Relaxed structures from a DFT study of one W atom on free-standing monolayer 1H-MoSe2 with one Mo vacancy

They can include metastable forms and reference structures, such as a clean host or a free molecule. Learned potentials proposed many of the starting structures, and made any amorphous part.

A slab (Mo26Se54W, net moment 2 μB), relaxed in r2SCAN+rVV10:
81
Lattice="14.8664 8.5831 0 -14.8664 8.5831 0 0 0 17" pbc="T T F"
Se -3.314 1.912 6.147
Se -4.953 4.782 6.147
Se -1.653 4.803 6.139
Se 8.22 4.767 6.147
Se 6.573 7.631 6.149
Se 9.868 7.628 6.138
Se -0.027 1.879 6.237
Se -8.26 4.78 6.184
Se 1.629 4.777 6.153
Se 4.916 4.757 6.158
Se -9.908 7.623 6.191
Se -6.609 7.642 6.164
Se 3.275 7.646 6.174
Se -3.303 7.656 6.152
Se -0.002 7.659 6.175
Se 13.204 7.652 6.228
Se -11.608 10.444 6.224
Se -8.285 10.485 6.169
Se -4.965 10.505 6.158
Se -1.639 10.529 6.195
Se 1.644 10.529 6.216
Se 4.926 10.506 6.194
Se 8.234 10.5 6.159
Se -3.34 13.362 6.158
Se 0.008 13.422 6.303
Se 3.297 13.38 6.291
Se 1.573 16.221 6.429
Mo -4.966 2.872 7.804
Mo -1.69 2.916 7.805
Mo 1.627 2.912 7.842
Mo 4.938 2.865 7.832
Mo -6.585 5.731 7.82
Mo -3.304 5.745 7.806
Mo -0.01 5.74 7.82
Mo 3.278 5.731 7.822
Mo 6.571 5.722 7.806
Mo 9.861 5.727 7.809
Mo -8.248 8.585 7.844
Mo -4.955 8.597 7.815
Mo -1.665 8.599 7.828
Mo 4.942 8.578 7.827
Mo 8.225 8.582 7.808
Mo 11.493 8.591 7.81
Mo -6.629 11.448 7.813
Mo 6.602 11.449 7.838
Mo -3.332 11.46 7.832
Mo -9.851 5.76 7.878
Mo -11.478 8.539 7.909
Mo 1.64 8.602 7.852
Mo -0.007 11.447 7.895
Mo 3.299 11.421 7.897
Mo -1.765 14.331 7.865
Mo 1.687 14.286 7.986
Se -0.038 1.911 9.417
Se 13.206 7.694 9.415
Se -3.314 1.919 9.46
Se 3.285 1.933 9.497
Se -8.186 4.764 9.504
Se -4.937 4.772 9.469
Se -1.663 4.794 9.479
Se 1.627 4.8 9.499
Se 4.932 4.777 9.478
Se 8.214 4.773 9.466
Se -6.579 7.636 9.483
Se -3.314 7.637 9.476
Se -0.022 7.635 9.488
Se 3.294 7.623 9.49
Se 6.593 7.617 9.474
Se 9.866 7.63 9.475
Se 4.987 10.448 9.508
Se -8.265 10.508 9.485
Se -4.982 10.498 9.479
Se -1.701 10.479 9.503
Se 1.638 10.476 9.543
Se 8.264 10.487 9.473
Se -3.409 13.357 9.502
Se -9.832 7.64 9.566
Se -13.235 7.727 9.647
Se -0.194 13.334 9.598
Se 3.497 13.285 9.628
W 1.678 14.256 10.862

A slab (Mo26Se54W, net moment 2 μB), relaxed in r2SCAN+rVV10:
81
Lattice="14.8664 8.5831 0 -14.8664 8.5831 0 0 0 17" pbc="T T F"
Se -3.308 1.909 6.841
Se -0.001 1.906 6.842
Se 3.306 1.909 6.84
Se -8.262 4.769 6.842
Se -4.958 4.769 6.842
Se -1.654 4.766 6.842
Se 1.651 4.766 6.842
Se 4.956 4.769 6.842
Se 8.26 4.769 6.842
Se -13.217 7.63 6.841
Se -9.913 7.631 6.842
Se -6.609 7.63 6.842
Se -3.305 7.628 6.842
Se -0.001 7.627 6.843
Se 3.303 7.628 6.842
Se 6.607 7.63 6.842
Se 9.911 7.631 6.842
Se 13.215 7.63 6.842
Se -8.258 10.491 6.842
Se -4.955 10.49 6.842
Se -1.653 10.488 6.842
Se 1.651 10.488 6.842
Se 4.953 10.49 6.842
Se 8.257 10.491 6.842
Se -0.001 13.347 6.841
Se -3.303 13.351 6.842
Se 3.301 13.352 6.841
W -0.001 -0.001 8.5
Mo -4.959 2.862 8.5
Mo -1.657 2.86 8.5
Mo 1.656 2.86 8.5
Mo 4.957 2.862 8.5
Mo -9.914 5.723 8.5
Mo -6.61 5.723 8.5
Mo -3.305 5.721 8.5
Mo -0.001 5.719 8.5
Mo 3.303 5.721 8.5
Mo 6.608 5.723 8.5
Mo 9.912 5.723 8.5
Mo -11.563 8.588 8.5
Mo -8.261 8.583 8.5
Mo -4.957 8.583 8.5
Mo -1.653 8.582 8.5
Mo 1.651 8.581 8.5
Mo 4.954 8.583 8.5
Mo 8.259 8.584 8.5
Mo 11.56 8.587 8.5
Mo -6.607 11.445 8.5
Mo -3.304 11.444 8.5
Mo -0.001 11.441 8.5
Mo 3.302 11.444 8.5
Mo 6.605 11.444 8.5
Mo -1.65 14.301 8.5
Mo 1.648 14.301 8.5
Se -3.308 1.909 10.16
Se -0.001 1.905 10.158
Se 3.306 1.909 10.159
Se -8.262 4.769 10.157
Se -4.958 4.769 10.158
Se -1.653 4.766 10.159
Se 1.652 4.766 10.158
Se 4.956 4.769 10.158
Se 8.26 4.769 10.158
Se -13.217 7.63 10.158
Se -9.913 7.631 10.158
Se -6.609 7.63 10.158
Se -3.305 7.628 10.158
Se -0.001 7.627 10.157
Se 3.303 7.628 10.158
Se 6.607 7.63 10.158
Se 9.911 7.631 10.158
Se 13.215 7.63 10.159
Se -8.259 10.491 10.158
Se -4.955 10.491 10.158
Se -1.653 10.489 10.158
Se 1.651 10.489 10.158
Se 4.953 10.49 10.157
Se 8.256 10.491 10.158
Se -0.001 13.347 10.159
Se -3.302 13.351 10.158
Se 3.301 13.351 10.158
